Relaxed structures from a DFT study of an O vacancy near the interface of SiO2 on the polar faces of GaN

They can include metastable forms and reference structures, such as a clean host or a free molecule. Learned potentials proposed many of the starting structures, and made any amorphous part.

A periodic cell (Ga158H12N150O145Si66), relaxed in HSE06:
531
Lattice="11.0371 11.4701 0 -11.9201 11.4701 0 0.483 -0.349 25.1699" pbc="T T T"
N -9.178 8.872 0.446
N -3.024 7.228 0.517
N 2.297 8.866 0.452
N -3.461 18.702 0.493
N -6.888 11.134 0.617
N 4.591 11.134 0.621
N -2.103 4.202 0.71
N 3.219 5.75 0.725
N 0.113 6.496 0.732
N -6.072 8.032 0.699
N 5.408 8.033 0.696
N -2.541 15.678 0.697
N -5.676 16.371 0.744
N 2.779 17.224 0.723
N -0.323 17.972 0.724
N -0.774 9.583 0.836
N 5.803 16.371 0.758
N -1.214 21.057 0.834
N -1.169 1.211 0.918
N 1.006 3.487 0.861
N -3.762 10.373 0.855
N 7.714 10.383 0.856
N 1.441 11.944 0.863
N -10.032 11.953 0.86
N -1.612 12.682 0.912
N -4.727 13.416 0.904
N 6.75 13.415 0.913
N 0.565 14.957 0.857
N -7.813 14.21 0.971
N 3.664 14.211 0.982
Ga -7.409 9.369 1.227
Ga 4.069 9.366 1.228
Ga -3.469 5.455 1.272
Ga 1.875 7.077 1.274
Ga -1.228 7.755 1.263
Ga -4.285 8.568 1.334
Ga 7.197 8.57 1.32
Ga -10.453 10.11 1.324
Ga 1.023 10.104 1.332
Ga -3.91 16.93 1.254
Ga 1.437 18.554 1.271
Ga -1.669 19.227 1.253
Ga -2.507 2.452 1.447
Ga 2.76 4.012 1.442
Ga -0.361 4.756 1.373
Ga 4.994 6.221 1.373
Ga -5.165 11.604 1.393
Ga 6.31 11.606 1.405
Ga -8.203 12.373 1.363
Ga 3.271 12.372 1.362
Ga -2.948 13.927 1.437
Ga 2.318 15.486 1.443
Ga -0.8 16.231 1.365
Ga 4.552 17.693 1.38
Ga 0.56 1.723 1.509
Ga -2.028 10.911 1.497
Ga 9.451 10.911 1.5
Ga 0.117 13.192 1.506
Ga -6.044 14.678 1.526
Ga 5.433 14.676 1.537
N -7.392 9.332 3.225
N 4.085 9.332 3.225
N -3.866 16.983 3.248
N -1.674 19.261 3.242
N -0.338 4.737 3.328
N -3.425 5.511 3.261
N -6.497 6.271 3.319
N 4.981 6.271 3.313
N 1.893 7.059 3.255
N -1.233 7.79 3.25
N -4.294 8.55 3.284
N 7.186 8.551 3.275
N -10.461 10.084 3.284
N 1.016 10.082 3.289
N -8.246 12.375 3.339
N 3.231 12.374 3.34
N -0.778 16.209 3.32
N 1.453 18.532 3.252
N 0.578 1.691 3.427
N -2.533 2.452 3.397
N 2.761 3.991 3.374
N -2.066 10.86 3.42
N 9.413 10.86 3.422
N -5.173 11.605 3.35
N 6.304 11.605 3.358
N 0.136 13.162 3.424
N -2.973 13.925 3.388
N -6.057 14.677 3.438
N 5.422 14.677 3.448
N 2.32 15.463 3.375
Ga 3.212 5.784 3.949
Ga 0.114 6.536 3.908
Ga -2.977 7.275 3.941
Ga -6.07 8.063 3.926
Ga 5.41 8.063 3.92
Ga -9.135 8.83 3.933
Ga 2.344 8.827 3.935
Ga -0.326 18.008 3.902
Ga -3.418 18.745 3.932
Ga -1.182 21.024 3.946
Ga -1.195 1.183 4.029
Ga 0.995 3.488 4.001
Ga -2.11 4.255 3.969
Ga -5.168 5.012 3.985
Ga -0.743 9.554 3.95
Ga -3.847 10.329 3.973
Ga 7.632 10.327 3.973
Ga -6.939 11.093 3.963
Ga 4.537 11.092 3.966
Ga -10.013 11.86 3.968
Ga 1.464 11.86 3.969
Ga -1.638 12.655 4.024
Ga -4.734 13.386 4.008
Ga 6.744 13.385 4.017
Ga -7.841 14.164 4.004
Ga 3.636 14.164 4.006
Ga 0.553 14.959 3.998
Ga -2.551 15.727 3.959
Ga -5.608 16.483 3.976
Ga 2.77 17.255 3.952
N 0.993 3.468 5.93
N -2.112 4.251 5.918
N -5.177 5.009 5.931
N 3.224 5.769 5.894
N 0.122 6.528 5.879
N -2.977 7.282 5.903
N -6.056 8.056 5.898
N 5.422 8.056 5.893
N -9.131 8.834 5.893
N 2.347 8.832 5.895
N -0.735 9.561 5.901
N -3.846 10.328 5.927
N 7.632 10.328 5.927
N -6.936 11.095 5.925
N 4.541 11.095 5.927
N -10.028 11.856 5.92
N 1.45 11.857 5.92
N -4.75 13.392 5.942
N 0.553 14.939 5.928
N -2.553 15.722 5.909
N -5.619 16.479 5.922
N 2.784 17.239 5.896
N -0.318 17.999 5.874
N -3.418 18.753 5.895
N -1.175 21.032 5.898
N -1.638 12.639 5.969
N 9.841 12.639 5.973
N 6.729 13.391 5.95
N -7.846 14.17 5.952
N 3.632 14.17 5.955
Ga -0.335 4.737 6.531
Ga 1.901 7.042 6.504
Ga -1.212 7.796 6.538
Ga -2.067 10.824 6.543
Ga 9.412 10.823 6.543
Ga -2.984 13.928 6.531
Ga 8.494 13.928 6.539
Ga -6.065 14.693 6.55
Ga -0.776 16.208 6.525
Ga 1.462 18.514 6.502
Ga -1.653 19.266 6.532
Ga 0.592 1.677 6.565
Ga 2.747 4 6.554
Ga -3.429 5.515 6.593
Ga 4.98 6.277 6.566
Ga -4.294 8.552 6.569
Ga 7.184 8.551 6.565
Ga -7.369 9.316 6.572
Ga 4.109 9.315 6.57
Ga 1.011 10.086 6.571
Ga -5.167 11.604 6.565
Ga 6.311 11.603 6.567
Ga -8.272 12.368 6.553
Ga 3.206 12.369 6.555
Ga 0.149 13.149 6.562
Ga 5.413 14.693 6.557
Ga 2.306 15.47 6.556
Ga -3.87 16.985 6.584
Ga 4.539 17.747 6.572
Ga 0.571 21.556 6.572
N 1.921 7.042 8.431
N 1.486 18.513 8.428
N 0.605 1.665 8.52
N 2.714 4.008 8.493
N -0.342 4.713 8.474
N 4.984 6.27 8.529
N -1.218 7.796 8.492
N -4.283 8.555 8.533
N 7.194 8.553 8.53
N -7.353 9.313 8.546
N 4.124 9.312 8.544
N 1.013 10.091 8.546
N -2.045 10.807 8.493
N 9.433 10.806 8.491
N -5.157 11.607 8.52
N 6.32 11.606 8.523
N -8.279 12.369 8.504
N 3.2 12.371 8.505
N 0.163 13.137 8.516
N -3.001 13.922 8.457
N 8.477 13.922 8.465
N -6.078 14.697 8.496
N 5.401 14.697 8.503
N 2.276 15.478 8.496
N -0.781 16.184 8.467
N -3.891 16.977 8.546
N 4.545 17.74 8.535
N -1.66 19.267 8.485
N 0.572 21.56 8.547
N -3.449 5.508 8.556
Ga 0.154 6.516 9.002
Ga -1.654 12.641 9.005
Ga 9.825 12.64 9.007
Ga -0.284 17.989 8.992
Ga -2.11 4.219 9.127
Ga 2.329 8.793 9.133
Ga -6.933 11.131 9.119
Ga 4.543 11.129 9.12
Ga -4.758 13.417 9.123
Ga 6.719 13.415 9.128
Ga -7.873 14.197 9.054
Ga 3.608 14.196 9.063
Ga -2.55 15.688 9.116
Ga 1.89 20.263 9.136
Ga 0.972 3.456 9.182
Ga 3.21 5.77 9.171
Ga -2.97 7.282 9.197
Ga -6.019 8.023 9.201
Ga 5.458 8.022 9.198
Ga -0.731 9.541 9.204
Ga -3.806 10.339 9.161
Ga 7.672 10.337 9.159
Ga -10.014 11.862 9.223
Ga 1.463 11.865 9.219
Ga 0.533 14.928 9.178
Ga -5.658 16.452 9.229
Ga 5.821 16.452 9.24
Ga 2.771 17.24 9.175
Ga -3.41 18.75 9.189
Ga -1.173 21.011 9.201
N 0.214 6.511 10.868
N -1.687 12.649 10.881
N 9.791 12.647 10.882
N -7.935 14.225 10.937
N 3.548 14.223 10.949
N -0.219 17.987 10.856
N -2.127 4.2 11.064
N 3.22 5.762 11.094
N 2.369 8.795 11.077
N -3.736 10.364 11.108
N 7.741 10.362 11.105
N -6.944 11.146 11.101
N 4.53 11.143 11.103
N -4.796 13.423 11.071
N 6.68 13.419 11.076
N -2.564 15.669 11.051
N 2.785 17.229 11.099
N 1.932 20.266 11.082
N 0.892 3.421 11.202
N -2.97 7.267 11.175
N -5.995 8.048 11.219
N 5.479 8.044 11.216
N -0.683 9.481 11.25
N 0.456 14.895 11.197
N -5.705 16.419 11.239
N 5.775 16.418 11.25
N -3.411 18.732 11.165
N -1.127 20.95 11.244
N -9.989 11.869 11.277
N 1.487 11.875 11.269
Ga -7.351 9.336 11.46
Ga 4.122 9.333 11.461
Ga -0.38 4.832 11.606
Ga -0.817 16.306 11.585
Ga 0.433 1.565 11.694
Ga -1.133 7.59 11.663
Ga -1.938 10.904 11.665
Ga 9.54 10.902 11.662
Ga -5.121 11.627 11.689
Ga 6.356 11.622 11.689
Ga -8.174 12.514 11.727
Ga 3.302 12.511 11.725
Ga -0.007 13.04 11.686
Ga -2.998 13.881 11.651
Ga 8.479 13.878 11.651
Ga -6.204 14.584 11.71
Ga 5.278 14.583 11.729
Ga -1.573 19.059 11.655
Ga 2.711 3.992 11.777
Ga -3.461 5.444 11.769
Ga 1.888 6.998 11.772
Ga 2.273 15.462 11.785
Ga -3.901 16.91 11.754
Ga 1.451 18.466 11.774
Ga 4.911 6.257 11.945
Ga -4.21 8.618 11.878
Ga 7.268 8.612 11.867
Ga 1.105 10.035 11.914
Ga 0.658 21.498 11.919
Ga 4.474 17.732 11.952
O -1.292 17.496 13.037
O -0.85 6.009 13.069
O -0.947 11.797 13.163
O 10.542 11.811 13.161
O -7.058 13.508 13.193
O 4.439 13.527 13.221
H 2.717 3.929 13.306
H 1.654 6.959 13.285
H 2.276 15.381 13.315
H 1.229 18.407 13.287
O -5.261 11.327 13.433
O 6.2 11.3 13.428
O -2.957 13.459 13.412
O 8.519 13.461 13.414
O -3.726 16.737 13.54
O -3.301 5.311 13.557
O 1.589 9.838 13.644
O 7.393 8.932 13.657
O -4.082 8.952 13.667
O -9.973 9.753 13.66
O 4.792 6.332 13.771
O 4.368 17.838 13.775
Si -2.079 12.394 14.232
Si 9.4 12.394 14.228
Si -2.309 17.019 14.223
Si -1.884 5.558 14.255
Si -4.396 10.372 14.386
Si 7.083 10.353 14.374
O -2.962 11.118 14.719
O 8.522 11.102 14.683
Si -6.985 13.883 14.797
Si 4.527 13.876 14.832
O 3.192 8.062 14.867
Si -9.067 9.472 14.946
O -5.877 15.084 14.861
O 5.645 15.066 14.922
O -1.761 15.699 14.947
O 2.738 19.522 14.924
O -1.384 4.227 15.002
Si 2.419 9.477 14.961
O -7.901 10.61 14.961
Si 3.927 6.643 15.097
O 3.563 10.614 15.127
Si 3.512 18.117 15.115
O 2.796 5.474 15.301
O -1.86 6.8 15.295
O -8.435 14.375 15.312
O 2.395 16.934 15.299
O -2.303 18.264 15.253
O 3.085 14.374 15.371
O -0.895 1.66 15.457
O -1.321 13.134 15.45
O 0.954 3.501 15.68
O 6.151 10.239 15.702
O -5.348 10.26 15.704
O -6.515 12.664 15.733
O 0.549 14.949 15.669
O 5.003 12.655 15.76
Si -0.606 3.181 15.948
Si 2.469 4.013 15.914
Si -1.017 14.656 15.923
Si 2.051 15.488 15.931
Si -6.724 11.073 15.977
O -4.568 17.286 16
O -4.065 5.744 16.084
Si 4.807 11.071 16.053
Si -5.153 15.76 16.146
Si 6.349 15.704 16.235
O 1.494 9.453 16.269
O 1.13 21.035 16.308
Si -3.415 18.381 16.404
O -6.656 6.735 16.524
O 4.77 6.748 16.517
Si -2.943 6.878 16.479
O 8.181 8.489 16.606
O -3.299 8.449 16.709
O -4.019 14.754 16.686
O 7.434 14.658 16.809
O -1.394 21.255 16.767
O -0.994 9.812 16.858
O -6.304 15.883 17.284
O 5.173 15.866 17.343
Si 9.046 9.611 17.406
O -1.134 3.286 17.494
O 2.611 4.1 17.497
Si 0.482 9.527 17.494
Si -2.465 9.598 17.508
O -7.211 10.795 17.492
O -1.575 14.796 17.455
O 2.122 15.635 17.514
Si 0.055 21.006 17.482
O 4.451 10.818 17.605
O 8.168 10.961 17.61
O -3.372 10.924 17.694
Si 5.258 5.902 17.832
O -2.824 17.908 17.83
O -2.336 6.401 17.899
Si 4.84 17.372 17.862
Si -3.106 14.654 18.029
Si -2.642 3.115 18.121
O 0.52 8.126 18.321
O 0.122 19.571 18.252
O -10.643 10.74 18.529
O 0.936 10.744 18.48
O -4.857 6.366 18.704
O 6.588 6.402 18.656
O -3.362 13.266 18.794
Si 2.74 4.836 18.907
O 4.056 5.787 18.899
O 9.408 9.174 18.931
O 8.207 13.2 18.93
Si 2.307 16.334 18.937
O 3.611 17.305 18.904
O -2.087 9.173 19.028
Si -7.035 11.279 19.026
Si -3.899 11.758 18.997
Si -3.799 17.421 19.031
O -3.094 4.3 19.146
Si -3.324 5.91 19.09
Si 7.782 11.632 19.07
O -3.565 15.813 19.075
O 1.453 5.764 19.21
Si 4.63 11.217 19.161
O -5.484 11.691 19.187
O -7.907 12.626 19.264
O 1.012 17.239 19.313
O 6.21 11.491 19.413
O 3.795 12.592 19.408
Si 0.996 7.262 19.608
Si 0.531 18.763 19.601
O 2.895 3.622 19.939
O 2.565 15.082 19.905
O -7.5 10.059 20.012
Si -10.788 11.307 20.046
Si 0.812 11.293 20.004
O 4.098 9.963 20.064
O 1.644 1.361 20.244
O 2.285 7.996 20.246
Si 9.307 10.202 20.213
O 1.326 12.817 20.177
O 1.81 19.509 20.243
O -3.274 11.089 20.341
Si -8.801 13.537 20.268
Si 2.792 13.536 20.281
Si -2.001 10.102 20.357
O -0.725 11.09 20.445
O -3.349 18.105 20.409
O -2.865 6.601 20.469
O 10.613 11.148 20.457
O -0.746 18.724 20.62
O -0.235 7.106 20.67
Si 2.894 9.32 20.948
Si -8.653 9.376 20.939
O -9.879 10.427 21.046
O 1.718 10.423 21.01
Si -2.23 18.938 21.234
Si -1.698 7.357 21.303
O 9.283 9.045 21.366
O -1.958 8.95 21.477
O -7.988 13.635 21.658
O 3.493 13.685 21.726
O -6.571 11.519 22.35
O 4.918 11.538 22.358
O -8.253 8.947 22.461
O 3.233 8.901 22.483
O -1.826 6.766 22.832
Si -7.099 12.955 22.802
Si 4.386 12.965 22.839
O -2.304 18.318 22.76
O -5.755 8.973 23.425
O 5.707 8.979 23.425
O 4.922 4.502 23.502
O 1.112 7.658 23.543
O 4.491 15.981 23.505
O -0.889 16.132 23.535
O 0.686 19.136 23.527
O -1.691 2.244 23.625
O -3.116 4.422 23.646
O -0.422 4.606 23.554
O 2.33 5.059 23.572
O -5.892 13.733 23.56
O -2.109 13.735 23.608
O 5.591 13.733 23.608
O -3.562 15.903 23.634
O 1.892 16.527 23.571
O -4.505 6.583 23.668
O 6.967 6.588 23.653
O 0.687 12.661 23.749
O 1.122 1.199 23.752
O 4.272 6.927 23.825
O -3.161 8.656 23.833
Si 2.287 8.702 23.8
O 8.288 8.669 23.846
Ga -5.878 10.713 23.793
O -1.574 10.674 23.842
Ga 5.6 10.717 23.803
O 9.908 10.667 23.848
O -4.135 11.239 23.827
O 7.346 11.244 23.806
O 3.829 18.405 23.817
Si 1.853 20.187 23.788
Ga 0.764 5.905 23.941
Si -2.952 7.072 23.948
O -9.825 10.217 23.888
O 1.658 10.208 23.879
Ga 0.332 17.389 23.932
Si -3.401 18.556 23.92
O -8.222 12.519 23.958
O 3.265 12.5 23.983
Si -2.129 15.27 24.042
Ga -5.321 15.491 23.959
Ga 6.162 15.497 23.98
Ga -0.62 0.907 24.115
Si -1.688 3.781 24.056
Si 3.777 5.399 24.099
Si -5.744 7.574 24.1
Si 5.731 7.577 24.098
Ga -1.062 12.383 24.108
Si 3.339 16.873 24.097
Si -3.036 10.185 24.258
Si 8.441 10.195 24.259
Si -9.604 11.764 24.273
Si 1.874 11.752 24.277
H 1.497 3.081 25.01
H -0.343 9.353 24.991
H -4.275 13.029 25.05
H 1.063 14.549 25.006
H -0.786 20.832 24.99
H 7.201 13.032 25.059
H -7.254 13.875 25.127
H 4.235 13.881 25.139
